Relaxed structures: Pm-3m BaZrO3(100) on P41212 TeO2(101)

5 cells of BaZrO3(100) on 2 of TeO2(101), with [02-1] along [10-1]; the film is strained by +1.8% and −4.3% in the plane and +0.9% along its normal. The learned potential PET-MAD placed the film on the substrate, for up to three pairs of terminations. DFT then relaxed up to 6 Å on each side of the interface, with the rest of the substrate held and the rest of the film rigid, and the same atoms of each slab alone.

The strained slab of Pm-3m BaZrO3(100) alone (25 Ba, 75 O and 25 Zr atoms), relaxed in r2SCAN+rVV10:
125
Lattice="0 8.9761 0 -9.5518 0 0 0 0 33.6" pbc="T T F"
O -5.477 1.787 7.266
O -1.656 3.582 7.266
O -7.387 5.378 7.266
O -3.567 7.173 7.266
O -9.298 8.968 7.266
Zr -0.704 1.788 7.436
Zr -6.435 3.583 7.436
Zr -2.614 5.378 7.436
Zr -8.345 7.174 7.436
Zr -4.524 8.969 7.436
O -2.611 0.89 7.5
O -8.342 2.685 7.5
O -4.521 4.48 7.5
O -0.7 6.276 7.5
O -6.431 8.071 7.5
Ba -7.386 0.892 9.376
O -0.703 1.788 9.438
Ba -3.566 2.687 9.376
O -6.434 3.583 9.438
Ba -9.297 4.482 9.376
O -2.613 5.378 9.438
Ba -5.476 6.277 9.376
O -8.344 7.173 9.438
Ba -1.655 8.073 9.376
O -4.523 8.968 9.438
O -5.483 1.787 11.544
O -1.663 3.582 11.544
O -7.394 5.377 11.544
O -3.573 7.173 11.544
O -9.304 8.968 11.544
O -2.613 0.889 11.579
Zr -0.704 1.79 11.572
O -8.344 2.684 11.579
Zr -6.435 3.585 11.572
O -4.523 4.479 11.579
Zr -2.615 5.38 11.572
O -0.703 6.275 11.579
Zr -8.346 7.175 11.572
O -6.434 8.07 11.579
Zr -4.525 8.97 11.572
Ba -7.389 0.892 13.663
O -0.703 1.789 13.663
Ba -3.568 2.687 13.663
O -6.433 3.585 13.663
Ba -9.299 4.482 13.663
O -2.613 5.38 13.663
Ba -5.478 6.277 13.663
O -8.344 7.175 13.663
Ba -1.658 8.073 13.663
O -4.523 8.97 13.663
O -2.613 0.892 15.779
O -5.478 1.789 15.779
Zr -0.703 1.789 15.779
O -8.344 2.687 15.779
Zr -6.433 3.585 15.779
O -1.658 3.585 15.779
O -4.523 4.482 15.779
O -7.389 5.38 15.779
Zr -2.613 5.38 15.779
O -0.703 6.277 15.779
Zr -8.344 7.175 15.779
O -3.568 7.175 15.779
O -6.433 8.073 15.779
O -9.299 8.97 15.779
Zr -4.523 8.97 15.779
Ba -7.389 0.892 17.895
O -0.703 1.789 17.895
Ba -3.568 2.687 17.895
O -6.433 3.585 17.895
Ba -9.299 4.482 17.895
O -2.613 5.38 17.895
Ba -5.478 6.277 17.895
O -8.344 7.175 17.895
Ba -1.658 8.073 17.895
O -4.523 8.97 17.895
O -2.613 0.892 20.012
O -5.478 1.789 20.012
Zr -0.703 1.789 20.012
O -8.344 2.687 20.012
Zr -6.433 3.585 20.012
O -1.658 3.585 20.012
O -4.523 4.482 20.012
O -7.389 5.38 20.012
Zr -2.613 5.38 20.012
O -0.703 6.277 20.012
Zr -8.344 7.175 20.012
O -3.568 7.175 20.012
O -6.433 8.073 20.012
O -9.299 8.97 20.012
Zr -4.523 8.97 20.012
Ba -7.386 0.892 22.096
O -0.703 1.789 22.115
Ba -3.565 2.687 22.096
O -6.434 3.584 22.115
Ba -9.296 4.482 22.096
O -2.613 5.379 22.115
Ba -5.475 6.277 22.096
O -8.344 7.174 22.115
Ba -1.655 8.073 22.096
O -4.524 8.97 22.115
O -5.502 1.775 24.235
O -1.681 3.57 24.235
O -7.412 5.366 24.235
O -3.592 7.161 24.235
O -9.323 8.956 24.235
O -2.617 0.881 24.271
Zr -0.701 1.788 24.277
O -8.348 2.676 24.271
Zr -6.431 3.584 24.277
O -4.527 4.471 24.271
Zr -2.611 5.379 24.277
O -0.707 6.267 24.271
Zr -8.342 7.174 24.277
O -6.438 8.062 24.271
Zr -4.521 8.969 24.277
Ba -7.38 0.894 26.208
Ba -3.56 2.689 26.208
Ba -9.291 4.484 26.208
Ba -5.47 6.279 26.208
Ba -1.649 8.074 26.208
O -0.709 1.783 26.334
O -6.44 3.578 26.334
O -2.619 5.373 26.334
O -8.35 7.168 26.334
O -4.529 8.964 26.334

The interface (25 Ba, 155 O, 40 Te and 25 Zr atoms), relaxed in r2SCAN+rVV10:
245
Lattice="0 8.9761 0 -9.5518 0 0 0 0 53.76" pbc="T T F"
O -5.684 0.232 6.61
O -0.908 0.232 6.61
Te -4.819 7.467 6.712
Te -0.043 7.467 6.712
O -8.831 5.413 6.853
O -4.055 5.413 6.853
O -5.524 2.971 7.111
O -0.748 2.971 7.111
Te -6.876 1.696 7.441
Te -2.1 1.696 7.441
O -6.179 6.709 7.79
O -1.404 6.709 7.79
O -8.517 8.15 8.199
O -3.741 8.15 8.199
Te -9.382 4.393 8.335
Te -4.606 4.393 8.335
O -7.988 3.124 8.591
O -3.212 3.124 8.591
O -6.44 1.051 9.178
O -1.664 1.051 9.178
O -7.931 5.573 9.482
O -3.155 5.573 9.482
Te -7.28 7.318 9.473
Te -2.504 7.318 9.473
Te -4.866 1.395 10.622
Te -0.091 1.395 10.622
O -5.422 3.183 10.834
O -0.646 3.183 10.834
O -8.893 7.744 10.783
O -4.117 7.744 10.783
O -5.924 5.796 11.341
O -1.148 5.796 11.341
Te -7.055 4.29 11.643
Te -2.279 4.29 11.643
O -6.008 0.507 11.847
O -1.233 0.507 11.847
O -8.396 1.86 12.266
O -3.62 1.86 12.266
Te -9.443 7.053 12.469
Te -4.667 7.053 12.469
O -8.319 5.567 12.757
O -3.543 5.567 12.757
O -6.507 3.693 13.345
O -1.731 3.693 13.345
O -7.82 8.14 13.28
O -3.044 8.14 13.28
Te -7.273 0.957 13.48
Te -2.497 0.957 13.48
Te -4.885 3.952 14.676
Te -0.109 3.952 14.676
O -8.895 1.215 14.811
O -4.119 1.215 14.811
O -5.432 5.744 14.877
O -0.656 5.744 14.877
O -5.931 8.317 15.4
O -1.155 8.317 15.4
Te -7.055 6.831 15.687
Te -2.279 6.831 15.687
O -6.008 3.049 15.89
O -1.233 3.049 15.89
O -8.396 4.401 16.31
O -3.62 4.401 16.31
Te -9.443 0.618 16.513
Te -4.667 0.618 16.513
O -8.319 8.109 16.8
O -3.543 8.109 16.8
O -7.82 1.705 17.324
O -3.044 1.705 17.324
O -6.507 6.234 17.389
O -1.731 6.234 17.389
Te -7.273 3.498 17.524
Te -2.497 3.498 17.524
Te -4.885 6.493 18.72
Te -0.109 6.493 18.72
O -8.895 3.756 18.855
O -4.119 3.756 18.855
O -5.432 8.285 18.921
O -0.656 8.285 18.921
O -5.931 1.882 19.444
O -1.155 1.882 19.444
Te -7.055 0.396 19.731
Te -2.279 0.396 19.731
O -6.008 5.59 19.934
O -1.233 5.59 19.934
O -8.396 6.942 20.354
O -3.62 6.942 20.354
Te -9.438 3.135 20.568
Te -4.636 3.154 20.578
O -8.312 1.636 20.864
O -3.553 1.638 20.875
O -7.818 4.24 21.368
O -3.049 4.242 21.371
O -6.41 8.743 21.42
O -1.686 8.705 21.382
Te -7.28 6.024 21.576
Te -2.48 6.036 21.564
Te -0.212 0.105 22.828
O -0.814 1.885 22.835
Te -5.055 0.032 22.858
O -8.896 6.268 22.999
O -4.078 6.311 22.97
O -5.546 1.833 23.093
O -1.177 4.388 23.531
O -5.906 4.454 23.571
O -6.208 8.074 23.938
O -1.499 8.186 23.863
Te -2.305 2.888 24.005
Te -7.106 2.982 23.958
O -8.658 0.812 24.554
Te -9.55 5.636 24.647
Te -4.67 5.673 24.635
O -3.601 4.189 25.079
O -8.199 4.416 25.122
O -3.802 0.181 25.541
O -6.548 2.366 25.605
O -1.532 2.419 25.576
O -2.846 6.562 25.633
O -8.459 7.298 25.725
Te -7.508 8.958 25.794
Te -2.198 8.316 25.896
O -8.268 0.617 27.473
Ba -7.039 3.589 27.879
Ba -1.283 1.898 28.035
Ba -3.183 5.168 27.953
O -2.441 8.04 27.963
Ba -4.978 0.037 28.068
O -4.17 2.695 28.143
O -0.462 4.524 28.105
O -5.952 6.009 28.07
Ba -8.992 6.985 28.262
O -8.91 2.592 29.876
O -7.066 8.028 29.921
O -6.14 1.714 30.035
Zr -4.196 2.645 30.121
Zr -0.351 4.393 30.123
Zr -6.048 6.207 30.055
O -0.357 8.913 30.054
Zr -8.001 0.821 30.217
O -3.253 0.812 30.183
O -2.248 3.487 30.234
O -7.991 5.316 30.192
O -1.313 6.223 30.214
O -4.167 7.133 30.178
Zr -2.278 8.012 30.173
O -5.123 4.428 30.398
O -8.008 0.824 32.214
Ba -1.391 1.75 32.292
O -4.186 2.558 32.31
Ba -7.003 3.58 32.264
O -0.31 4.365 32.279
Ba -3.238 5.303 32.255
O -6.143 6.301 32.285
Ba -8.932 7.049 32.29
O -2.26 8.036 32.257
Ba -5.098 8.89 32.282
Zr -8.001 0.827 34.381
O -3.225 0.827 34.381
O -6.09 1.724 34.381
O -8.956 2.622 34.381
Zr -4.18 2.622 34.381
O -2.269 3.519 34.381
O -5.135 4.417 34.381
Zr -0.359 4.417 34.381
O -8.001 5.315 34.381
Zr -6.09 6.212 34.381
O -1.314 6.212 34.381
O -4.18 7.11 34.381
O -7.045 8.008 34.381
Zr -2.269 8.008 34.381
O -0.359 8.905 34.381
O -8.001 0.827 36.498
Ba -1.314 1.724 36.498
O -4.18 2.622 36.498
Ba -7.045 3.519 36.498
O -0.359 4.417 36.498
Ba -3.225 5.315 36.498
O -6.09 6.212 36.498
Ba -8.956 7.11 36.498
O -2.269 8.008 36.498
Ba -5.135 8.905 36.498
Zr -8.001 0.827 38.614
O -3.225 0.827 38.614
O -6.09 1.724 38.614
O -8.956 2.622 38.614
Zr -4.18 2.622 38.614
O -2.269 3.519 38.614
O -5.135 4.417 38.614
Zr -0.359 4.417 38.614
O -8.001 5.315 38.614
Zr -6.09 6.212 38.614
O -1.314 6.212 38.614
O -4.18 7.11 38.614
O -7.045 8.008 38.614
Zr -2.269 8.008 38.614
O -0.359 8.905 38.614
O -8.001 0.827 40.73
Ba -1.314 1.724 40.73
O -4.18 2.622 40.73
Ba -7.045 3.519 40.73
O -0.359 4.417 40.73
Ba -3.225 5.315 40.73
O -6.09 6.212 40.73
Ba -8.956 7.11 40.73
O -2.269 8.008 40.73
Ba -5.135 8.905 40.73
Zr -8.005 0.827 42.821
O -3.22 0.829 42.847
O -6.088 1.724 42.815
O -8.951 2.625 42.847
Zr -4.184 2.622 42.821
O -2.267 3.519 42.815
O -5.131 4.42 42.847
Zr -0.363 4.417 42.821
O -7.998 5.314 42.815
Zr -6.094 6.212 42.821
O -1.31 6.215 42.847
O -4.177 7.11 42.815
O -7.041 8.01 42.847
Zr -2.273 8.008 42.821
O -0.356 8.905 42.815
O -7.999 0.825 44.956
Ba -1.316 1.724 45.02
O -4.178 2.62 44.956
Ba -7.047 3.519 45.02
O -0.357 4.416 44.956
Ba -3.226 5.314 45.02
O -6.088 6.211 44.956
Ba -8.957 7.109 45.02
O -2.268 8.006 44.956
Ba -5.136 8.905 45.02
O -6.084 1.724 46.895
O -2.264 3.519 46.895
O -7.995 5.315 46.895
O -4.174 7.11 46.895
O -0.353 8.905 46.895
Zr -8.006 0.824 46.958
Zr -4.185 2.62 46.958
Zr -0.364 4.415 46.958
Zr -6.095 6.21 46.958
Zr -2.275 8.005 46.958
O -3.217 0.828 47.127
O -8.948 2.624 47.127
O -5.128 4.419 47.127
O -1.307 6.214 47.127
O -7.038 8.009 47.127

The strained slab of Pm-3m BaZrO3(100) alone (25 Ba, 75 O and 25 Zr atoms), relaxed in r2SCAN+rVV10:
125
Lattice="0 8.9761 0 -9.5518 0 0 0 0 33.6" pbc="T T F"
O -7.999 0.825 7.268
O -4.196 2.626 7.267
O -0.39 4.425 7.268
O -6.116 6.223 7.267
O -2.276 8.005 7.267
Ba -1.285 1.72 7.392
Ba -7.008 3.511 7.392
Ba -3.184 5.308 7.39
Ba -8.923 7.104 7.39
Ba -5.111 8.899 7.391
Zr -7.99 0.825 9.325
O -6.088 1.715 9.341
Zr -4.17 2.621 9.325
O -2.268 3.509 9.34
Zr -0.349 4.417 9.325
O -8.001 5.305 9.335
Zr -6.081 6.211 9.323
O -4.179 7.101 9.334
Zr -2.26 8.006 9.323
O -0.357 8.897 9.335
O -3.244 0.812 9.368
O -8.974 2.608 9.361
O -5.156 4.402 9.368
O -1.335 6.197 9.379
O -7.065 7.993 9.38
O -8.002 0.832 11.482
Ba -1.307 1.725 11.507
O -4.177 2.624 11.482
Ba -7.038 3.521 11.507
O -0.354 4.415 11.482
Ba -3.218 5.316 11.506
O -6.087 6.211 11.482
Ba -8.949 7.111 11.506
O -2.268 8.011 11.482
Ba -5.127 8.906 11.506
Zr -7.996 0.829 13.588
O -3.22 0.829 13.588
O -6.086 1.726 13.588
O -8.951 2.624 13.588
Zr -4.175 2.624 13.588
O -2.265 3.522 13.588
O -5.13 4.419 13.588
Zr -0.354 4.419 13.588
O -7.996 5.317 13.588
Zr -6.086 6.214 13.588
O -1.31 6.214 13.588
O -4.175 7.112 13.588
O -7.041 8.01 13.588
Zr -2.265 8.01 13.588
O -0.354 8.907 13.588
O -7.996 0.829 15.705
Ba -1.31 1.726 15.705
O -4.175 2.624 15.705
Ba -7.041 3.522 15.705
O -0.354 4.419 15.705
Ba -3.22 5.317 15.705
O -6.086 6.214 15.705
Ba -8.951 7.112 15.705
O -2.265 8.01 15.705
Ba -5.13 8.907 15.705
Zr -7.996 0.829 17.821
O -3.22 0.829 17.821
O -6.086 1.726 17.821
O -8.951 2.624 17.821
Zr -4.175 2.624 17.821
O -2.265 3.522 17.821
O -5.13 4.419 17.821
Zr -0.354 4.419 17.821
O -7.996 5.317 17.821
Zr -6.086 6.214 17.821
O -1.31 6.214 17.821
O -4.175 7.112 17.821
O -7.041 8.01 17.821
Zr -2.265 8.01 17.821
O -0.354 8.907 17.821
O -7.996 0.829 19.938
Ba -1.31 1.726 19.938
O -4.175 2.624 19.938
Ba -7.041 3.522 19.938
O -0.354 4.419 19.938
Ba -3.22 5.317 19.938
O -6.086 6.214 19.938
Ba -8.951 7.112 19.938
O -2.265 8.01 19.938
Ba -5.13 8.907 19.938
Zr -8 0.829 22.029
O -6.083 1.726 22.023
Zr -4.179 2.624 22.029
O -2.262 3.521 22.023
Zr -0.359 4.419 22.029
O -7.993 5.316 22.023
Zr -6.09 6.214 22.029
O -4.173 7.112 22.023
Zr -2.269 8.01 22.029
O -0.352 8.907 22.023
O -3.216 0.832 22.054
O -8.947 2.627 22.054
O -5.126 4.422 22.054
O -1.306 6.217 22.054
O -7.037 8.012 22.054
O -7.994 0.827 24.164
Ba -1.311 1.726 24.227
O -4.173 2.623 24.164
Ba -7.042 3.521 24.227
O -0.353 4.418 24.164
Ba -3.221 5.316 24.227
O -6.084 6.213 24.164
Ba -8.953 7.112 24.227
O -2.263 8.008 24.164
Ba -5.132 8.907 24.227
O -6.08 1.726 26.102
O -2.259 3.522 26.102
O -7.99 5.317 26.102
O -4.169 7.112 26.102
O -0.349 8.907 26.102
Zr -8.001 0.826 26.165
Zr -4.18 2.622 26.165
Zr -0.36 4.417 26.165
Zr -6.091 6.212 26.165
Zr -2.27 8.007 26.165
O -3.213 0.83 26.334
O -8.944 2.626 26.334
O -5.123 4.421 26.334
O -1.302 6.216 26.334
O -7.033 8.011 26.334
